Relaxed structures from a DFT study of the etch step (*O)2TiF2 + HF(g) → (*O)TiF3 + *OH (HF breaking the Ti-O back bond; once the site has reacted with 1 HF; Ti in place of the reacting Si atom; the site also has a dative bond to *OH) on α-cristobalite SiO2(101) with 4.9 single silanols per nm²

They can include metastable forms, forms that only their symmetry keeps from distorting, and reference structures, such as a clean host or a free molecule. Many lattices were held, and may come from another functional. Learned potentials proposed many of the starting structures, and made any amorphous part.

A slab (3 F, 17 H, 63 O, 31 Si and 1 Ti atoms), relaxed in r2SCAN+rVV10 with the first 40 atoms held:
115
Lattice="12.8567 0 0 -2.0524 12.6918 0 0 0 22.5" pbc="T T F"
H 7.08 2.814 6
H 3.353 5.987 6
H -0.375 9.16 6
H 8.755 12.333 6
H 1.73 0.184 6.474
H 10.859 3.357 6.474
H 7.132 6.53 6.474
H 3.405 9.703 6.474
O 5.86 1.102 7.332
O 2.133 4.275 7.332
O 11.262 7.448 7.332
O 7.535 10.621 7.332
Si 6.589 2.542 7.355
Si 2.862 5.715 7.355
Si -0.866 8.888 7.355
Si 8.264 12.061 7.355
Si 2.254 0.295 7.843
O 9.267 0.518 7.774
Si 11.383 3.467 7.843
O 5.539 3.691 7.774
Si 7.656 6.64 7.843
O 1.812 6.864 7.774
Si 3.929 9.813 7.843
O 10.941 10.037 7.774
O 0 2.816 7.898
O 9.129 5.989 7.898
O 5.402 9.162 7.898
O 1.675 12.335 7.898
Si 5.232 0.017 8.345
O 2.383 1.84 8.29
Si 1.505 3.19 8.345
O 11.512 5.013 8.29
Si 10.634 6.363 8.345
O 7.785 8.186 8.29
Si 6.907 9.536 8.345
O 4.058 11.358 8.29
O 7.806 2.577 8.414
O 4.078 5.75 8.414
O 0.351 8.923 8.414
O 9.481 12.096 8.414
Si 9.106 1.718 8.852
O 10.407 2.671 8.868
Si 5.378 4.895 8.852
O 6.678 5.853 8.862
Si 1.647 8.063 8.851
O 2.952 9.021 8.864
Si 10.781 11.237 8.851
O -0.773 12.193 8.863
O 1.542 3.861 9.809
O 10.647 7.033 9.812
O 6.941 10.166 9.83
O 5.273 0.616 9.85
O 8.912 1.096 10.347
O 5.196 4.322 10.348
O 1.433 7.474 10.336
O 10.574 10.666 10.344
H 5.566 12.017 10.856
O 0.083 2.227 11.218
Si 4.535 0.448 11.282
Si 0.866 3.644 11.252
O 9.134 5.483 11.265
Si 9.986 6.856 11.272
O 5.382 8.649 11.347
Si 6.297 9.97 11.292
O 1.686 11.733 11.283
O 3.549 1.706 11.536
O 5.393 11.341 11.534
O -0.153 4.85 11.574
O 9.021 8.105 11.605
Si 9.447 1.45 11.856
Si 5.686 4.565 11.876
Si 1.934 7.694 11.861
Si 11.085 10.913 11.863
O 9.596 3.04 12.041
O 10.904 0.793 12.114
O 7.153 3.938 12.112
O 3.4 7.057 12.062
O -0.328 10.238 12.087
O 5.798 6.143 12.216
O 2.071 9.267 12.202
O -1.605 12.489 12.175
Si 12.461 1.162 12.343
Si 8.695 4.354 12.345
O 2.018 3.665 12.388
O 11.162 6.836 12.377
Si 4.92 7.486 12.402
O 7.427 9.977 12.429
Si 1.211 10.623 12.376
O 5.641 0.477 12.465
Si 3.349 2.807 12.721
Si -0.39 5.957 12.739
O 4.629 3.789 12.824
O 0.892 6.94 12.841
Si 8.794 9.178 12.805
O 8.432 0.788 12.913
O 10.013 10.236 12.86
Ti 4.914 12.486 13.453
O -0.171 1.801 13.823
O 8.894 4.879 13.859
O 5.173 8.017 13.909
F 4.358 10.779 13.871
O 1.396 11.221 13.873
O 2.999 2.088 14.136
O -0.753 5.227 14.145
H 4.897 8.926 14.102
H 0.729 1.742 14.176
H 9.792 5.063 14.168
H 7.365 12.197 14.246
H -0.346 4.375 14.337
O 8.681 8.504 14.262
H 2.214 10.964 14.316
H 3.623 1.457 14.508
H 7.884 8.01 14.476
F 6.725 11.639 14.638
F 6.539 0.548 14.987

A slab (3 F, 17 H, 63 O, 31 Si and 1 Ti atoms), relaxed in r2SCAN+rVV10 with the first 40 atoms held:
115
Lattice="12.8567 0 0 -2.0524 12.6918 0 0 0 22.5" pbc="T T F"
H 7.08 2.814 6
H 3.353 5.987 6
H -0.375 9.16 6
H 8.755 12.333 6
H 1.73 0.184 6.474
H 10.859 3.357 6.474
H 7.132 6.53 6.474
H 3.405 9.703 6.474
O 5.86 1.102 7.332
O 2.133 4.275 7.332
O 11.262 7.448 7.332
O 7.535 10.621 7.332
Si 6.589 2.542 7.355
Si 2.862 5.715 7.355
Si -0.866 8.888 7.355
Si 8.264 12.061 7.355
Si 2.254 0.295 7.843
O 9.267 0.518 7.774
Si 11.383 3.467 7.843
O 5.539 3.691 7.774
Si 7.656 6.64 7.843
O 1.812 6.864 7.774
Si 3.929 9.813 7.843
O 10.941 10.037 7.774
O 0 2.816 7.898
O 9.129 5.989 7.898
O 5.402 9.162 7.898
O 1.675 12.335 7.898
Si 5.232 0.017 8.345
O 2.383 1.84 8.29
Si 1.505 3.19 8.345
O 11.512 5.013 8.29
Si 10.634 6.363 8.345
O 7.785 8.186 8.29
Si 6.907 9.536 8.345
O 4.058 11.358 8.29
O 7.806 2.577 8.414
O 4.078 5.75 8.414
O 0.351 8.923 8.414
O 9.481 12.096 8.414
Si 10.777 11.236 8.848
Si 9.104 1.719 8.85
O 10.41 2.668 8.87
Si 5.377 4.894 8.856
O 6.68 5.85 8.863
Si 1.646 8.062 8.852
O 2.953 9.021 8.867
O -0.773 12.187 8.865
O 1.571 3.864 9.807
O 10.68 7.028 9.812
O 6.914 10.183 9.826
O 5.293 0.598 9.853
O 1.433 7.469 10.335
O 10.522 10.66 10.33
O 8.916 1.125 10.359
O 5.199 4.322 10.354
H 5.068 11.67 10.988
O 0.233 2.131 11.196
O 9.231 5.41 11.242
Si 4.641 0.379 11.326
Si 0.952 3.58 11.263
Si 10.059 6.797 11.281
O 5.553 8.491 11.309
Si 6.379 9.874 11.313
O 1.83 11.641 11.315
O 3.615 1.592 11.633
O -0.113 4.731 11.63
O 9.075 8.011 11.657
O 5.379 11.13 11.727
Si 9.564 1.432 11.811
Si -1.719 10.83 11.817
Si 5.742 4.499 11.874
Si 1.981 7.634 11.851
O -0.269 10.136 11.86
O 11.011 0.757 12.014
O 7.222 3.872 12.028
O 3.463 7.005 11.967
O 9.671 3 12.099
O -1.522 12.392 12.187
Si 12.571 1.08 12.314
Si 8.744 4.313 12.329
O 5.848 6.055 12.298
O 2.109 9.19 12.262
Si 1.217 10.54 12.345
O 5.823 0.39 12.419
O 2.12 3.613 12.378
O 11.247 6.765 12.372
Si 4.972 7.406 12.382
O 7.548 9.933 12.394
Si 3.426 2.742 12.766
O 4.73 3.691 12.84
Si -0.322 5.875 12.763
O 0.981 6.831 12.836
Si 8.878 9.116 12.831
O 10.139 10.123 12.865
O 8.632 0.694 12.972
H 9.205 0.165 13.559
Ti 4.849 12.218 13.643
O -0.115 1.731 13.794
O 8.87 4.865 13.84
O 5.131 7.996 13.882
O 1.133 11.129 13.851
F 3.825 10.775 14.033
H 4.706 8.836 14.098
H 0.758 1.636 14.202
O 3.06 2.101 14.214
H 9.746 5.073 14.188
O -0.692 5.193 14.19
O 8.73 8.478 14.3
H -0.296 4.341 14.399
H 1.935 10.998 14.37
F 6.31 11.403 14.373
H 7.884 8.09 14.544
H 3.731 1.584 14.672
F 6.485 0.561 15.006

A slab (3 F, 17 H, 63 O, 31 Si and 1 Ti atoms), relaxed in r2SCAN+rVV10 with the first 40 atoms held:
115
Lattice="12.8567 0 0 -2.0524 12.6918 0 0 0 22.5" pbc="T T F"
H 7.08 2.814 6
H 3.353 5.987 6
H -0.375 9.16 6
H 8.755 12.333 6
H 1.73 0.184 6.474
H 10.859 3.357 6.474
H 7.132 6.53 6.474
H 3.405 9.703 6.474
O 5.86 1.102 7.332
O 2.133 4.275 7.332
O 11.262 7.448 7.332
O 7.535 10.621 7.332
Si 6.589 2.542 7.355
Si 2.862 5.715 7.355
Si -0.866 8.888 7.355
Si 8.264 12.061 7.355
Si 2.254 0.295 7.843
O 9.267 0.518 7.774
Si 11.383 3.467 7.843
O 5.539 3.691 7.774
Si 7.656 6.64 7.843
O 1.812 6.864 7.774
Si 3.929 9.813 7.843
O 10.941 10.037 7.774
O 0 2.816 7.898
O 9.129 5.989 7.898
O 5.402 9.162 7.898
O 1.675 12.335 7.898
Si 5.232 0.017 8.345
O 2.383 1.84 8.29
Si 1.505 3.19 8.345
O 11.512 5.013 8.29
Si 10.634 6.363 8.345
O 7.785 8.186 8.29
Si 6.907 9.536 8.345
O 4.058 11.358 8.29
O 7.806 2.577 8.414
O 4.078 5.75 8.414
O 0.351 8.923 8.414
O 9.481 12.096 8.414
Si 5.381 4.897 8.842
Si 10.777 11.237 8.85
Si 9.101 1.716 8.852
O 10.408 2.665 8.869
O 6.679 5.856 8.863
Si 1.649 8.064 8.856
O 2.953 9.023 8.863
O -0.773 12.191 8.864
O 1.568 3.83 9.829
O 10.65 7.039 9.81
O 6.946 10.174 9.822
O 5.272 0.607 9.853
O 8.857 1.099 10.338
O 5.218 4.306 10.331
O 10.546 10.666 10.338
O 1.466 7.483 10.35
H 5.486 11.993 10.77
O 0.133 2.188 11.247
Si 4.548 0.417 11.29
Si 0.911 3.601 11.284
O 9.223 5.424 11.263
Si 10.015 6.833 11.28
Si 6.304 9.994 11.287
O 1.684 11.715 11.289
O 5.394 8.668 11.351
O 5.367 11.348 11.487
O 3.569 1.685 11.559
O -0.094 4.816 11.613
O 9.011 8.047 11.634
Si 9.482 1.385 11.825
Si 5.759 4.58 11.832
O 10.937 0.701 11.906
Si 1.97 7.703 11.879
Si 11.083 10.862 11.852
O -0.329 10.169 12.006
O 9.638 2.97 12.066
O 7.209 3.926 12.072
O 3.44 7.068 12.087
O 5.858 6.157 12.152
O 2.094 9.275 12.229
O -1.582 12.43 12.218
Si 12.449 1.094 12.314
Si 8.76 4.304 12.341
O 2.059 3.598 12.441
O 11.212 6.828 12.364
Si 4.971 7.487 12.395
O 7.449 9.999 12.406
Si 1.184 10.602 12.376
O 5.653 0.453 12.465
Si 3.446 2.823 12.704
O 4.7 3.824 12.799
Si -0.349 5.947 12.752
Si 8.781 9.154 12.807
O 8.521 0.705 12.93
O 0.934 6.929 12.851
O 10.04 10.164 12.861
Ti 4.981 12.505 13.418
O 12.555 1.752 13.793
O 8.928 4.834 13.855
O 5.281 7.967 13.909
O 1.37 11.16 13.876
F 5.029 10.785 13.981
H 5.073 8.886 14.137
O 3.366 2.121 14.201
H 9.817 5.024 14.184
O -0.724 5.229 14.161
H -0.343 4.363 14.344
O 8.613 8.496 14.266
H 0.689 11.705 14.298
H 0.212 1.243 14.441
H 7.779 8.053 14.461
H 4.221 2.013 14.639
H 2.396 1.113 14.716
F 1.772 0.419 15.013
F 6.636 0.58 14.962

A slab (3 F, 17 H, 63 O, 31 Si and 1 Ti atoms), relaxed in r2SCAN+rVV10 with the first 40 atoms held:
115
Lattice="12.8567 0 0 -2.0524 12.6918 0 0 0 22.5" pbc="T T F"
H 7.08 2.814 6
H 3.353 5.987 6
H -0.375 9.16 6
H 8.755 12.333 6
H 1.73 0.184 6.474
H 10.859 3.357 6.474
H 7.132 6.53 6.474
H 3.405 9.703 6.474
O 5.86 1.102 7.332
O 2.133 4.275 7.332
O 11.262 7.448 7.332
O 7.535 10.621 7.332
Si 6.589 2.542 7.355
Si 2.862 5.715 7.355
Si -0.866 8.888 7.355
Si 8.264 12.061 7.355
Si 2.254 0.295 7.843
O 9.267 0.518 7.774
Si 11.383 3.467 7.843
O 5.539 3.691 7.774
Si 7.656 6.64 7.843
O 1.812 6.864 7.774
Si 3.929 9.813 7.843
O 10.941 10.037 7.774
O 0 2.816 7.898
O 9.129 5.989 7.898
O 5.402 9.162 7.898
O 1.675 12.335 7.898
Si 5.232 0.017 8.345
O 2.383 1.84 8.29
Si 1.505 3.19 8.345
O 11.512 5.013 8.29
Si 10.634 6.363 8.345
O 7.785 8.186 8.29
Si 6.907 9.536 8.345
O 4.058 11.358 8.29
O 7.806 2.577 8.414
O 4.078 5.75 8.414
O 0.351 8.923 8.414
O 9.481 12.096 8.414
Si 5.38 4.894 8.847
Si 10.778 11.238 8.846
Si 9.102 1.717 8.851
O 10.408 2.665 8.869
O 6.677 5.856 8.86
Si 1.65 8.064 8.851
O 2.951 9.026 8.865
O -0.772 12.189 8.866
O 1.561 3.85 9.815
O 10.647 7.039 9.811
O 6.967 10.165 9.825
O 5.248 0.608 9.858
O 8.868 1.091 10.336
O 5.217 4.298 10.331
O 1.464 7.49 10.348
O 10.552 10.654 10.332
H 5.581 12.016 10.777
Si 4.545 0.461 11.312
O 0.16 2.215 11.267
Si 0.932 3.636 11.284
O 9.22 5.422 11.264
Si 10.011 6.83 11.28
O 5.388 8.669 11.342
Si 6.31 9.984 11.283
O 1.682 11.744 11.332
O 5.393 11.354 11.464
O 3.569 1.709 11.613
O -0.099 4.84 11.594
O 9.008 8.048 11.635
Si 9.501 1.384 11.822
Si 5.743 4.566 11.843
Si 11.074 10.868 11.845
O 10.966 0.719 11.896
Si 1.978 7.686 11.873
O -0.334 10.172 12.02
O 9.635 2.968 12.068
O 7.203 3.919 12.067
O 5.869 6.154 12.131
O 3.446 7.064 12.081
O 2.103 9.269 12.232
O -1.565 12.433 12.191
Si 12.479 1.105 12.31
Si 8.749 4.299 12.34
Si 1.183 10.583 12.335
O 2.085 3.68 12.412
O 11.207 6.837 12.366
Si 4.982 7.476 12.383
O 7.437 9.985 12.423
O 5.671 0.446 12.474
Si -0.352 5.956 12.745
Si 3.425 2.841 12.794
O 4.689 3.845 12.817
Si 8.782 9.15 12.812
O 8.554 0.672 12.916
O 0.932 6.942 12.851
O 10.031 10.177 12.856
Ti 5.001 12.475 13.387
O -0.249 1.72 13.806
O 8.925 4.837 13.851
O 5.285 7.963 13.896
F 4.788 10.718 13.875
O 1.254 11.145 13.89
H 5.09 8.89 14.1
H 9.819 4.992 14.185
O -0.724 5.244 14.157
O 3.355 2.213 14.267
O 8.641 8.499 14.276
H -0.25 4.444 14.406
H 2.045 10.944 14.403
H 0.172 1.142 14.456
H 2.699 1.551 14.524
H 7.844 7.993 14.467
H 0.27 12.113 14.589
F 1.763 0.095 15.004
F 6.768 0.412 15.002

A slab (3 F, 17 H, 63 O, 31 Si and 1 Ti atoms), relaxed in r2SCAN+rVV10 with the first 40 atoms held:
115
Lattice="12.8567 0 0 -2.0524 12.6918 0 0 0 22.5" pbc="T T F"
H 7.08 2.814 6
H 3.353 5.987 6
H -0.375 9.16 6
H 8.755 12.333 6
H 1.73 0.184 6.474
H 10.859 3.357 6.474
H 7.132 6.53 6.474
H 3.405 9.703 6.474
O 5.86 1.102 7.332
O 2.133 4.275 7.332
O 11.262 7.448 7.332
O 7.535 10.621 7.332
Si 6.589 2.542 7.355
Si 2.862 5.715 7.355
Si -0.866 8.888 7.355
Si 8.264 12.061 7.355
Si 2.254 0.295 7.843
O 9.267 0.518 7.774
Si 11.383 3.467 7.843
O 5.539 3.691 7.774
Si 7.656 6.64 7.843
O 1.812 6.864 7.774
Si 3.929 9.813 7.843
O 10.941 10.037 7.774
O 0 2.816 7.898
O 9.129 5.989 7.898
O 5.402 9.162 7.898
O 1.675 12.335 7.898
Si 5.232 0.017 8.345
O 2.383 1.84 8.29
Si 1.505 3.19 8.345
O 11.512 5.013 8.29
Si 10.634 6.363 8.345
O 7.785 8.186 8.29
Si 6.907 9.536 8.345
O 4.058 11.358 8.29
O 7.806 2.577 8.414
O 4.078 5.75 8.414
O 0.351 8.923 8.414
O 9.481 12.096 8.414
Si 5.38 4.895 8.847
Si 10.776 11.237 8.846
Si 9.103 1.717 8.853
O 10.407 2.667 8.869
O 6.678 5.855 8.861
Si 1.65 8.065 8.853
O 2.952 9.026 8.864
O -0.772 12.187 8.865
O 1.562 3.847 9.817
O 10.649 7.039 9.811
O 6.954 10.171 9.824
O 5.267 0.599 9.857
O 8.881 1.095 10.342
O 5.213 4.306 10.335
O 10.534 10.649 10.326
O 1.464 7.506 10.357
H 5.538 12.011 10.775
Si 4.543 0.463 11.3
O 0.147 2.21 11.258
Si 0.921 3.627 11.28
O 9.212 5.427 11.261
Si 10.009 6.832 11.28
Si 6.308 9.993 11.287
O 1.659 11.761 11.325
O 5.389 8.674 11.353
O 5.38 11.357 11.476
O 3.584 1.734 11.553
O -0.098 4.84 11.592
O 9.007 8.051 11.633
Si 9.504 1.391 11.832
Si 5.74 4.572 11.846
Si 11.072 10.866 11.834
O 10.965 0.728 11.937
Si 1.966 7.704 11.885
O -0.338 10.157 11.98
O 9.632 2.978 12.073
O 7.199 3.927 12.074
O 5.85 6.156 12.149
O 3.436 7.083 12.095
O -1.559 12.43 12.164
Si 12.491 1.103 12.326
Si 8.747 4.308 12.341
O 2.081 9.282 12.27
Si 1.163 10.606 12.336
O 2.075 3.665 12.414
O 11.201 6.829 12.37
Si 4.973 7.488 12.397
O 7.444 9.995 12.415
O 5.656 0.455 12.473
Si -0.355 5.95 12.747
Si 3.42 2.833 12.753
O 4.692 3.83 12.823
Si 8.785 9.156 12.809
O 8.536 0.695 12.922
O 0.922 6.945 12.857
O 10.037 10.175 12.855
Ti 4.993 12.494 13.396
O -0.2 1.71 13.814
O 8.92 4.849 13.853
O 5.278 7.975 13.909
F 4.931 10.751 13.932
O 1.25 11.241 13.857
H 5.123 8.912 14.107
O 3.211 2.115 14.185
H 9.813 5.005 14.187
O -0.72 5.228 14.155
O 8.637 8.502 14.271
H 0.349 1.178 14.418
H -0.268 4.407 14.381
H 7.837 7.997 14.459
H 1.573 10.651 14.547
H 0.032 12.162 14.596
H 3.993 1.912 14.707
F 6.686 0.498 14.979
F -0.684 12.515 15.11

A slab (3 F, 17 H, 63 O, 31 Si and 1 Ti atoms), relaxed in r2SCAN+rVV10 with the first 40 atoms held:
115
Lattice="12.8567 0 0 -2.0524 12.6918 0 0 0 22.5" pbc="T T F"
H 7.08 2.814 6
H 3.353 5.987 6
H -0.375 9.16 6
H 8.755 12.333 6
H 1.73 0.184 6.474
H 10.859 3.357 6.474
H 7.132 6.53 6.474
H 3.405 9.703 6.474
O 5.86 1.102 7.332
O 2.133 4.275 7.332
O 11.262 7.448 7.332
O 7.535 10.621 7.332
Si 6.589 2.542 7.355
Si 2.862 5.715 7.355
Si -0.866 8.888 7.355
Si 8.264 12.061 7.355
Si 2.254 0.295 7.843
O 9.267 0.518 7.774
Si 11.383 3.467 7.843
O 5.539 3.691 7.774
Si 7.656 6.64 7.843
O 1.812 6.864 7.774
Si 3.929 9.813 7.843
O 10.941 10.037 7.774
O 0 2.816 7.898
O 9.129 5.989 7.898
O 5.402 9.162 7.898
O 1.675 12.335 7.898
Si 5.232 0.017 8.345
O 2.383 1.84 8.29
Si 1.505 3.19 8.345
O 11.512 5.013 8.29
Si 10.634 6.363 8.345
O 7.785 8.186 8.29
Si 6.907 9.536 8.345
O 4.058 11.358 8.29
O 7.806 2.577 8.414
O 4.078 5.75 8.414
O 0.351 8.923 8.414
O 9.481 12.096 8.414
Si 10.778 11.237 8.849
Si 9.107 1.718 8.853
O 10.407 2.671 8.868
Si 5.378 4.894 8.852
O 6.678 5.852 8.862
Si 1.648 8.065 8.853
O 2.953 9.022 8.864
O -0.773 12.19 8.864
O 1.543 3.86 9.81
O 10.644 7.031 9.814
O 6.948 10.166 9.827
O 5.279 0.61 9.852
O 8.921 1.093 10.347
O 5.194 4.317 10.345
O 1.443 7.498 10.35
O 10.55 10.665 10.338
H 5.592 12.044 10.828
O 0.084 2.223 11.218
Si 4.543 0.451 11.286
Si 0.865 3.641 11.252
O 9.124 5.486 11.269
Si 9.978 6.857 11.273
Si 6.29 9.99 11.285
O 1.665 11.749 11.284
O 5.374 8.669 11.351
O 3.565 1.718 11.526
O 5.39 11.365 11.494
O -0.154 4.85 11.569
O 9.014 8.109 11.604
Si 9.445 1.452 11.86
Si 5.68 4.57 11.873
Si 1.927 7.71 11.882
Si 11.069 10.903 11.853
O 9.588 3.043 12.037
O -0.344 10.215 12.042
O 10.904 0.801 12.135
O 7.144 3.94 12.116
O 3.397 7.088 12.096
O 5.79 6.152 12.194
O -1.609 12.478 12.171
Si 12.467 1.158 12.347
Si 8.688 4.355 12.348
O 2.044 9.28 12.261
O 2.015 3.663 12.39
O 11.156 6.832 12.379
Si 4.928 7.5 12.407
O 7.423 10.001 12.42
Si 1.18 10.641 12.365
O 5.635 0.462 12.477
Si 3.351 2.809 12.716
Si -0.396 5.952 12.738
O 4.619 3.805 12.826
O 0.883 6.94 12.847
Si 8.777 9.183 12.801
O 8.424 0.789 12.909
O 10.01 10.227 12.865
Ti 4.924 12.463 13.449
O -0.143 1.793 13.825
F 4.505 10.724 13.828
O 1.353 11.331 13.827
O 8.886 4.874 13.863
O 5.219 8.018 13.912
O 3.005 2.068 14.122
O -0.753 5.215 14.141
H 4.977 8.941 14.096
H 0.769 1.751 14.152
H 9.781 5.064 14.174
H -0.358 4.355 14.32
O 8.638 8.506 14.254
H 7.444 12.221 14.273
H 3.601 1.379 14.437
H 7.806 8.066 14.464
H 1.628 10.772 14.558
F 6.801 11.689 14.69
F 6.544 0.494 14.996

A slab (3 F, 17 H, 63 O, 31 Si and 1 Ti atoms), relaxed in r2SCAN+rVV10 with the first 40 atoms held:
115
Lattice="12.8567 0 0 -2.0524 12.6918 0 0 0 22.5" pbc="T T F"
H 7.08 2.814 6
H 3.353 5.987 6
H -0.375 9.16 6
H 8.755 12.333 6
H 1.73 0.184 6.474
H 10.859 3.357 6.474
H 7.132 6.53 6.474
H 3.405 9.703 6.474
O 5.86 1.102 7.332
O 2.133 4.275 7.332
O 11.262 7.448 7.332
O 7.535 10.621 7.332
Si 6.589 2.542 7.355
Si 2.862 5.715 7.355
Si -0.866 8.888 7.355
Si 8.264 12.061 7.355
Si 2.254 0.294 7.843
O 9.266 0.518 7.774
Si 11.383 3.467 7.843
O 5.539 3.691 7.774
Si 7.656 6.64 7.843
O 1.812 6.864 7.774
Si 3.929 9.813 7.843
O 10.942 10.037 7.774
O 0 2.816 7.898
O 9.129 5.989 7.898
O 5.402 9.162 7.898
O 1.675 12.335 7.898
Si 5.232 0.017 8.345
O 2.383 1.84 8.29
Si 1.505 3.19 8.345
O 11.512 5.013 8.29
Si 10.634 6.363 8.345
O 7.785 8.186 8.29
Si 6.907 9.536 8.345
O 4.058 11.358 8.29
O 7.806 2.577 8.414
O 4.078 5.75 8.414
O 0.351 8.923 8.414
O 9.48 12.096 8.414
Si 9.113 1.722 8.843
Si 1.649 8.061 8.844
Si 10.778 11.239 8.846
O 10.408 2.683 8.863
Si 5.377 4.893 8.852
O 6.681 5.846 8.866
O 2.948 9.022 8.87
O -0.772 12.19 8.866
O 1.536 3.877 9.799
O 10.647 7.016 9.822
O 6.912 10.15 9.836
O 5.255 0.599 9.875
O 8.98 1.123 10.33
O 5.175 4.299 10.341
O 1.426 7.442 10.318
O 10.566 10.661 10.338
O 0.175 2.166 11.215
Si 0.882 3.621 11.243
O 1.6 11.66 11.15
Si 4.472 0.373 11.267
O 9.175 5.414 11.274
Si 9.986 6.813 11.28
O 5.464 8.467 11.261
Si 6.222 9.903 11.283
O 3.489 1.627 11.551
O -0.178 4.784 11.59
O 9.004 8.045 11.618
O 5.124 11.037 11.635
Si 9.503 1.408 11.832
Si 1.937 7.627 11.838
Si 5.696 4.474 11.866
Si 11.036 10.869 11.867
H 5.493 11.91 11.876
O 7.172 3.854 12.049
O 3.404 7.011 12.046
O 10.966 0.784 12.115
O -0.387 10.138 12.105
O 9.616 2.983 12.16
O 2.04 9.214 12.175
Si 1.155 10.546 12.223
O -1.576 12.427 12.22
O 2.061 3.693 12.347
O 5.787 6.03 12.276
Si 12.519 1.13 12.356
Si 8.694 4.301 12.353
O 11.165 6.799 12.387
Si 4.944 7.402 12.37
O 7.388 9.942 12.402
O 5.409 0.254 12.611
O 8.391 0.611 12.695
Si 3.329 2.763 12.714
Si -0.396 5.907 12.745
O 4.675 3.647 12.818
O 0.896 6.885 12.825
Si 8.735 9.141 12.791
O 9.975 10.184 12.857
H 8.36 0.604 13.658
O 1.466 11.291 13.687
O -0.093 1.795 13.821
O 8.797 4.866 13.865
O 5.184 7.967 13.869
H 0.83 1.815 14.123
O 2.887 2.109 14.135
H 4.777 8.811 14.112
H 9.669 5.105 14.204
O -0.731 5.197 14.166
Ti 3.486 12.156 14.215
H -0.375 4.316 14.328
O 8.611 8.469 14.253
F 3.872 10.423 14.436
H 7.777 8.03 14.457
H 0.978 10.972 14.454
H 3.484 1.567 14.669
F 7.054 0.107 14.884
F 4.486 0.26 15.429
